Relaxed surfaces of Mg2SnSiP4 (I-4)

Miller indices refer to the conventional cell with roughly a = 5.8 Å, c = 11.0 Å. A slab's termination, or an adsorbate's site, needn't be the most stable one. Unless it was free, the lattice is the bulk crystal's, which may come from another functional.

A (110) slab (6 Mg, 12 P, 3 Si and 3 Sn atoms), relaxed in r2SCAN with the first 8 atoms held:
24
Lattice="6.8146 0 0 -1.8771 6.551 0 0 0 24.7631" pbc="T T F"
Si 3.407 0 11.269
P 5.541 0.732 11.276
Mg -0.939 3.275 11.269
P 1.414 4.298 11.262
P 2.394 0.755 13.137
Sn 0 0 13.319
Mg 2.469 3.275 13.319
P 4.871 4.041 13.501
P 5.846 0.948 6.874
P 1.271 3.857 7.081
Mg 1.76 6.383 7.488
Si -0.674 2.912 7.632
P 4.873 4.091 9.011
Mg 6.769 0.089 9.105
Sn 2.489 3.271 9.204
P 2.367 0.772 9.437
Mg 3.394 0.039 15.431
P 5.752 1.031 15.352
Si 5.861 3.29 15.4
P 1.183 4.052 15.413
Sn 2.685 2.889 17.025
Mg -1.602 6.419 17.121
P 4.953 3.899 17.349
P 2.533 0.645 17.799

A (100) slab (8 Mg, 16 P, 4 Si and 4 Sn atoms), relaxed in r2SCAN:
32
Lattice="5.8006 0 0 0 10.884 0 0 0 25.6737" pbc="T T F"
P 4.723 8.666 7.128
P 0.805 7.373 7.192
Sn 5.407 5.324 8.269
Si 2.905 8.045 8.56
Mg 5.557 10.485 8.606
Mg 3.356 3.453 9.028
P 1.701 9.527 9.781
P 4.042 6.7 9.944
P 4.564 1.467 10.019
P 1.189 4.156 10.014
Mg 5.762 8.102 11.222
Sn 2.948 0.065 11.409
Si 0.069 2.766 11.361
Mg 2.746 5.398 11.586
P 1.423 1.571 12.688
P 4.463 3.929 12.75
P 4.238 9.371 12.924
P 1.477 7.013 12.986
Mg 0.154 10.84 14.087
Sn 5.753 5.507 14.265
Si 2.831 8.208 14.312
Mg 2.939 2.66 14.451
P 4.659 1.258 15.73
P 4.136 6.909 15.655
P 1.712 9.598 15.659
P 1.199 4.085 15.893
Mg 5.345 8.895 16.646
Si 5.796 2.603 17.113
Mg 3.144 5.043 17.068
Sn 3.294 10.766 17.404
P 2.095 1.931 18.481
P 3.977 3.224 18.545

A (102) slab (12 Mg, 24 P, 6 Si and 6 Sn atoms), relaxed in r2SCAN with the first 16 atoms held:
48
Lattice="5.8006 0 0 0 15.9076 0 0 0 24.5599" pbc="T T F"
P 1.584 5.482 11.129
Mg 0 3.47 11.284
Mg 0 7.447 11.284
P 1.326 9.599 11.264
Si 0 11.424 11.284
P 1.317 13.255 11.298
Sn 0 15.401 11.284
P 1.574 1.451 11.447
P 4.484 11.321 13.113
P 4.227 15.438 13.248
Si 2.9 1.355 13.269
P 4.217 3.186 13.283
Sn 2.9 5.332 13.269
Mg 2.9 9.309 13.269
Mg 2.9 13.285 13.269
P 4.474 7.289 13.431
P 1.716 9.704 6.993
P 1.355 1.533 7.13
P 1.512 13.905 7.087
P 1.752 5.611 7.345
Mg 0.353 7.735 7.646
Mg 0.383 11.688 7.632
Sn 0.321 3.663 7.848
Si 0.418 15.554 7.812
Mg 2.863 1.59 9.233
Sn 2.814 9.589 9.187
Mg 2.883 13.528 9.234
P 4.468 15.569 9.165
P 4.16 3.745 9.316
Si 2.9 5.646 9.282
P 4.218 7.454 9.284
P 4.448 11.53 9.466
P 1.528 1.256 15.054
P 1.319 5.361 15.264
P 1.342 8.972 15.269
Sn 0.022 11.078 15.253
Mg 5.79 15.166 15.281
Mg 5.728 3.243 15.374
Si 5.728 7.172 15.36
P 1.503 13.139 15.401
Si 3.272 13.073 16.656
Sn 3.288 1.161 16.811
Mg 3.274 5.163 16.913
Mg 3.25 8.978 16.893
P 4.781 7.095 17.33
P 4.326 11.274 17.284
P 4.304 14.848 17.411
P 4.489 3.035 17.628

A (103) slab (16 Mg, 32 P, 8 Si and 8 Sn atoms), relaxed in r2SCAN with the first 24 atoms held:
64
Lattice="5.8006 0 0 0 20.5253 0 0 0 26.6237" pbc="T T F"
P 4.474 5.202 11.175
P 1.574 15.464 11.175
Mg 2.9 7.214 11.406
Mg 0 17.477 11.406
P 4.484 9.219 11.643
P 1.584 19.481 11.643
Mg 0 0.854 12.175
Mg 2.9 11.116 12.175
P 1.326 2.969 12.571
P 4.227 13.232 12.571
Si 0 4.755 12.944
Si 2.9 15.018 12.944
P 1.317 6.55 13.312
P 4.217 16.812 13.312
Sn 0 8.657 13.713
Sn 2.9 18.92 13.713
P 4.474 0.284 14.251
P 1.574 10.546 14.251
Mg 2.9 2.296 14.482
Mg 0 12.559 14.482
P 4.484 4.301 14.719
P 1.584 14.563 14.719
Mg 2.9 6.198 15.251
Mg 0 16.461 15.251
P 3.456 5.345 7.474
P 4.551 9.83 7.919
P 1.796 20.345 7.975
Sn 3.104 7.777 8.125
Sn 0.71 18.064 8.23
P 4.589 14.032 8.361
P 1.858 4.171 8.496
Mg 0.48 1.809 8.585
Mg 3.236 11.939 8.615
Mg 5.631 5.608 9.003
Mg 3.144 15.851 9.229
P 4.273 18.156 9.391
P 1.126 7.732 9.566
Si 5.762 9.645 9.828
Si 2.969 19.98 9.827
P 4.292 1.29 10.181
P 1.283 11.439 10.174
Sn 5.712 13.595 10.518
Sn 2.911 3.36 10.67
P 1.35 18.544 15.573
P 4.183 8.359 15.664
Si 0.037 20.269 15.984
Si 2.782 10.121 16.158
P 1.399 1.509 16.446
P 4.184 11.932 16.453
Sn 0.101 3.686 16.811
Sn 2.812 13.989 16.822
P 4.099 16.085 17.154
P 1.548 5.677 17.404
Mg 0.155 7.89 17.438
Mg 2.695 18.128 17.629
P 4.832 19.507 17.912
Mg 3.371 1.195 18.054
P 1.746 9.754 18.066
Mg 0.303 11.801 18.072
Si 3.599 5.461 18.189
Si 0.068 16.051 18.369
P 4.286 3.408 18.706
P 1.202 14.189 18.816
P 0.49 18.161 19.041
